Relaxed structures: SrRuP

One point defect at a time was put into SrRuP: P vacancy; Sr vacancy; Ru interstitial. The perfect cell has 24 atoms. Its lattice was held, and the atoms relaxed.

SrRuP (P4/nmm), relaxed in r2SCAN+rVV10 (our DFT code):
{"group": "P4/nmm", "origin": 2, "cell": {"a": 4.008, "c": 8.972}, "sites": [["P", "2c", 0.25, 0.25, 0.8685], ["Ru", "2a", 0.25, 0.75, 0], ["Sr", "2c", 0.25, 0.25, 0.2985]]}

SrRuP (P4/nmm), relaxed in optB88-vdW (CP2K):
{"group": "P4/nmm", "origin": 2, "cell": {"a": 4.063, "c": 8.817}, "sites": [["P", "2c", 0.25, 0.25, 0.8628], ["Ru", "2a", 0.25, 0.75, 0], ["Sr", "2c", 0.25, 0.25, 0.3026]]}

A neutral P vacancy in SrRuP (P4/nmm), 24-atom cell, relaxed in r2SCAN (our DFT code):
{"group": "I4mm", "cell": {"a": 8.04, "c": 18.159}, "sites": [["P", "2a", 0, 0, 0.9353], ["P", "4b", 0, 0.5, 0.4361], ["P", "8c", 0.2485, 0.2485, 0.5625], ["Ru", "8d", 0, 0.2496, 0.9993], ["Ru", "8d", 0, 0.2535, 0.502], ["Sr", "2a", 0, 0, 0.146], ["Sr", "2a", 0, 0, 0.6457], ["Sr", "4b", 0, 0.5, 0.1445], ["Sr", "8c", 0.2485, 0.2485, 0.356]]}

A neutral P vacancy in SrRuP (P4/nmm), 24-atom cell, relaxed in PBEsol (our DFT code):
{"group": "I4mm", "cell": {"a": 7.999, "c": 17.562}, "sites": [["P", "2a", 0, 0, 0.9318], ["P", "4b", 0, 0.5, 0.4337], ["P", "8c", 0.2484, 0.2484, 0.5652], ["Ru", "8d", 0, 0.2494, 0.9995], ["Ru", "8d", 0, 0.2509, 0.5011], ["Sr", "2a", 0, 0, 0.148], ["Sr", "2a", 0, 0, 0.6487], ["Sr", "4b", 0, 0.5, 0.1465], ["Sr", "8c", 0.2476, 0.2476, 0.3537]]}

A neutral P vacancy in SrRuP (P4/nmm), 24-atom cell, relaxed in r2SCAN+rVV10 (our DFT code):
{"group": "I4mm", "cell": {"a": 8.016, "c": 17.943}, "sites": [["P", "2a", 0, 0, 0.9339], ["P", "4b", 0, 0.5, 0.4352], ["P", "8c", 0.2485, 0.2485, 0.5636], ["Ru", "8d", 0, 0.2496, 0.9994], ["Ru", "8d", 0, 0.2523, 0.5017], ["Sr", "2a", 0, 0, 0.1474], ["Sr", "2a", 0, 0, 0.6475], ["Sr", "4b", 0, 0.5, 0.1459], ["Sr", "8c", 0.248, 0.248, 0.3545]]}

A neutral P vacancy in SrRuP (P4/nmm), 24-atom cell, relaxed in optB88-vdW (CP2K):
{"group": "I4mm", "cell": {"a": 8.126, "c": 17.634}, "sites": [["P", "2a", 0, 0, 0.9301], ["P", "4b", 0, 0.5, 0.4325], ["P", "8c", 0.2488, 0.2488, 0.5667], ["Ru", "8d", 0, 0.2492, 0.9994], ["Ru", "8d", 0, 0.2505, 0.501], ["Sr", "2a", 0, 0, 0.1498], ["Sr", "2a", 0, 0, 0.6503], ["Sr", "4b", 0, 0.5, 0.1477], ["Sr", "8c", 0.2462, 0.2462, 0.3521]]}

A neutral Sr vacancy in SrRuP (P4/nmm), 24-atom cell, relaxed in r2SCAN (our DFT code):
{"group": "I4mm", "cell": {"a": 8.04, "c": 18.159}, "sites": [["P", "2a", 0, 0, 0.4313], ["P", "2a", 0, 0, 0.9388], ["P", "4b", 0, 0.5, 0.4352], ["P", "8c", 0.2476, 0.2476, 0.5639], ["Ru", "8d", 0, 0.2491, 0.4981], ["Ru", "8d", 0, 0.2505, 0.0013], ["Sr", "2a", 0, 0, 0.6468], ["Sr", "4b", 0, 0.5, 0.1469], ["Sr", "8c", 0.2465, 0.2465, 0.8539]]}

A neutral Sr vacancy in SrRuP (P4/nmm), 24-atom cell, relaxed in PBEsol (our DFT code):
{"group": "I4mm", "cell": {"a": 7.999, "c": 17.562}, "sites": [["P", "2a", 0, 0, 0.4296], ["P", "2a", 0, 0, 0.936], ["P", "4b", 0, 0.5, 0.4328], ["P", "8c", 0.248, 0.248, 0.5668], ["Ru", "8d", 0, 0.2494, 0.4985], ["Ru", "8d", 0, 0.2502, 0.0013], ["Sr", "2a", 0, 0, 0.6489], ["Sr", "4b", 0, 0.5, 0.149], ["Sr", "8c", 0.2475, 0.2475, 0.8515]]}

A neutral Sr vacancy in SrRuP (P4/nmm), 24-atom cell, relaxed in r2SCAN+rVV10 (our DFT code):
{"group": "I4mm", "cell": {"a": 8.016, "c": 17.943}, "sites": [["P", "2a", 0, 0, 0.4306], ["P", "2a", 0, 0, 0.9376], ["P", "4b", 0, 0.5, 0.4344], ["P", "8c", 0.2478, 0.2478, 0.5651], ["Ru", "8d", 0, 0.2492, 0.4983], ["Ru", "8d", 0, 0.2503, 0.0013], ["Sr", "2a", 0, 0, 0.6481], ["Sr", "4b", 0, 0.5, 0.1483], ["Sr", "8c", 0.247, 0.247, 0.8523]]}

A neutral Sr vacancy in SrRuP (P4/nmm), 24-atom cell, relaxed in optB88-vdW (CP2K):
{"group": "I4mm", "cell": {"a": 8.126, "c": 17.634}, "sites": [["P", "2a", 0, 0, 0.428], ["P", "2a", 0, 0, 0.9347], ["P", "4b", 0, 0.5, 0.4318], ["P", "8c", 0.2483, 0.2483, 0.5682], ["Ru", "8d", 0, 0.249, 0.4986], ["Ru", "8d", 0, 0.2503, 0.0014], ["Sr", "2a", 0, 0, 0.6505], ["Sr", "4b", 0, 0.5, 0.1504], ["Sr", "8c", 0.2474, 0.2474, 0.85]]}

A neutral Ru interstitial in SrRuP (P4/nmm), 24-atom cell, relaxed in r2SCAN (our DFT code):
{"group": "I4mm", "cell": {"a": 8.04, "c": 18.159}, "sites": [["P", "2a", 0, 0, 0.3152], ["P", "2a", 0, 0, 0.8146], ["P", "4b", 0, 0.5, 0.3144], ["P", "8c", 0.2499, 0.2499, 0.186], ["Ru", "2a", 0, 0, 0.4364], ["Ru", "8d", 0, 0.2497, 0.7504], ["Ru", "8d", 0, 0.2498, 0.2502], ["Sr", "2a", 0, 0, 0.1063], ["Sr", "2a", 0, 0, 0.6021], ["Sr", "4b", 0, 0.5, 0.1036], ["Sr", "8c", 0.2486, 0.2486, 0.9025]]}

A neutral Ru interstitial in SrRuP (P4/nmm), 24-atom cell, relaxed in PBEsol (our DFT code):
{"group": "I4mm", "cell": {"a": 7.999, "c": 17.562}, "sites": [["P", "2a", 0, 0, 0.3159], ["P", "2a", 0, 0, 0.8173], ["P", "4b", 0, 0.5, 0.3171], ["P", "8c", 0.25, 0.25, 0.1832], ["Ru", "2a", 0, 0, 0.4406], ["Ru", "8d", 0, 0.2499, 0.7504], ["Ru", "8d", 0, 0.2502, 0.2499], ["Sr", "2a", 0, 0, 0.1038], ["Sr", "2a", 0, 0, 0.6023], ["Sr", "4b", 0, 0.5, 0.1006], ["Sr", "8c", 0.249, 0.249, 0.9045]]}

A neutral Ru interstitial in SrRuP (P4/nmm), 24-atom cell, relaxed in r2SCAN+rVV10 (our DFT code):
{"group": "I4mm", "cell": {"a": 8.016, "c": 17.943}, "sites": [["P", "2a", 0, 0, 0.3159], ["P", "2a", 0, 0, 0.8155], ["P", "4b", 0, 0.5, 0.3156], ["P", "8c", 0.2499, 0.2499, 0.185], ["Ru", "2a", 0, 0, 0.4385], ["Ru", "8d", 0, 0.2499, 0.7504], ["Ru", "8d", 0, 0.2499, 0.2502], ["Sr", "2a", 0, 0, 0.1049], ["Sr", "2a", 0, 0, 0.6016], ["Sr", "4b", 0, 0.5, 0.1017], ["Sr", "8c", 0.2483, 0.2483, 0.9036]]}

A neutral Ru interstitial in SrRuP (P4/nmm), 24-atom cell, relaxed in optB88-vdW (CP2K):
{"group": "I4mm", "cell": {"a": 8.126, "c": 17.634}, "sites": [["P", "2a", 0, 0, 0.3151], ["P", "2a", 0, 0, 0.8188], ["P", "4b", 0, 0.5, 0.3188], ["P", "8c", 0.2496, 0.2496, 0.6818], ["Ru", "2a", 0, 0, 0.4413], ["Ru", "8d", 0, 0.2501, 0.7507], ["Ru", "8d", 0, 0.2508, 0.2494], ["Sr", "2a", 0, 0, 0.102], ["Sr", "2a", 0, 0, 0.6033], ["Sr", "4b", 0, 0.5, 0.0993], ["Sr", "8c", 0.249, 0.249, 0.9058]]}
